Relaxed surfaces of ScPdO2 (R-3m)

Miller indices refer to the conventional cell with roughly a = 3.2 Å, c = 18.4 Å. A slab's termination, or an adsorbate's site, needn't be the most stable one. Unless it was free, the lattice is the bulk crystal's, which may come from another functional.

A (01-12) slab (12 O, 6 Pd and 6 Sc atoms), relaxed in r2SCAN:
24
Lattice="3.1484 0 0 0 6.3503 0 0 0 29.1109" pbc="T T F"
O 0 0.502 7.552
Sc 1.574 5.781 8.122
Pd 0 2.339 8.34
O 0 4.359 8.55
O 1.574 6.014 10.119
Sc 0 4.686 10.602
Pd 1.574 1.581 10.71
O 1.574 3.5 11.248
O 0 5.29 12.627
Pd 0 0.874 13.164
Sc 1.574 4.083 13.272
O 0 2.787 13.792
O 1.574 4.45 15.319
Sc 0 3.154 15.839
Pd 1.574 0.013 15.947
O 1.574 1.947 16.484
O 0 3.737 17.863
Pd 0 5.656 18.401
Sc 1.574 2.552 18.509
O 0 1.223 18.992
O 1.574 2.878 20.561
Pd 1.574 4.898 20.771
Sc 0 1.457 20.989
O 1.574 0.385 21.559
